Relaxed surfaces of Ta2Ti2C3 (R-3m)

Miller indices refer to the conventional cell with roughly a = 3.1 Å, c = 29.9 Å. A slab's termination, or an adsorbate's site, needn't be the most stable one. Unless it was free, the lattice is the bulk crystal's, which may come from another functional.

A (0001) slab (3 C, 2 Ta and 2 Ti atoms), relaxed in RPBE:
7
Lattice="3.1272 0 0 -1.5636 2.7082 0 0 0 22.3645" pbc="T T F"
Ta 0 0 7.525
C 0 1.805 8.623
Ti 1.564 0.903 9.993
C 0 0 11.182
Ti 0 1.805 12.372
C 1.564 0.903 13.741
Ta 0 0 14.839

A (0001) slab with O added as an adsorbate (12 C, 1 O, 8 Ta and 8 Ti atoms), relaxed in RPBE with the first 16 atoms held:
29
Lattice="6.2543 0 0 -3.1272 5.4164 0 0 0 22.3645" pbc="T T F"
Ta 0 0 6.275
Ta 3.127 0 6.275
Ta -1.564 2.708 6.275
Ta 1.564 2.708 6.275
C 0 1.805 7.373
C 3.127 1.805 7.373
C -1.564 4.514 7.373
C 1.564 4.514 7.373
Ti 1.564 0.903 8.743
Ti 4.691 0.903 8.743
Ti 0 3.611 8.743
Ti 3.127 3.611 8.743
C 0 0 9.932
C 3.127 0 9.932
C -1.564 2.708 9.932
C 1.564 2.708 9.932
Ti -0.021 1.794 11.129
Ti 3.148 1.793 11.129
Ti -1.564 4.514 11.139
Ti 1.564 4.538 11.129
C 4.691 0.903 12.443
C 1.563 0.896 12.484
C -0.006 3.614 12.484
C 3.133 3.614 12.484
Ta 1.564 2.708 13.543
Ta -1.564 2.712 13.655
Ta -3.125 5.414 13.655
Ta -0.005 5.414 13.656
O -1.561 4.515 14.796

A (0001) slab with O added as an adsorbate (12 C, 1 O, 8 Ta and 8 Ti atoms), relaxed in RPBE with the first 16 atoms held:
29
Lattice="6.2543 0 0 -3.1272 5.4164 0 0 0 22.3645" pbc="T T F"
Ta 0 0 6.275
Ta 3.127 0 6.275
Ta -1.564 2.708 6.275
Ta 1.564 2.708 6.275
C 0 1.805 7.373
C 3.127 1.805 7.373
C -1.564 4.514 7.373
C 1.564 4.514 7.373
Ti 1.564 0.903 8.743
Ti 4.691 0.903 8.743
Ti 0 3.611 8.743
Ti 3.127 3.611 8.743
C 0 0 9.932
C 3.127 0 9.932
C -1.564 2.708 9.932
C 1.564 2.708 9.932
Ti 0.008 1.801 11.128
Ti 3.119 1.801 11.128
Ti -1.564 4.523 11.128
Ti 1.564 4.514 11.161
C 1.564 0.903 12.361
C 4.691 0.9 12.523
C 0.002 3.612 12.523
C 3.125 3.612 12.523
Ta -1.564 2.708 13.55
Ta 0.064 0.037 13.659
Ta 3.064 0.037 13.659
Ta 1.564 2.635 13.659
O 1.564 0.903 14.899
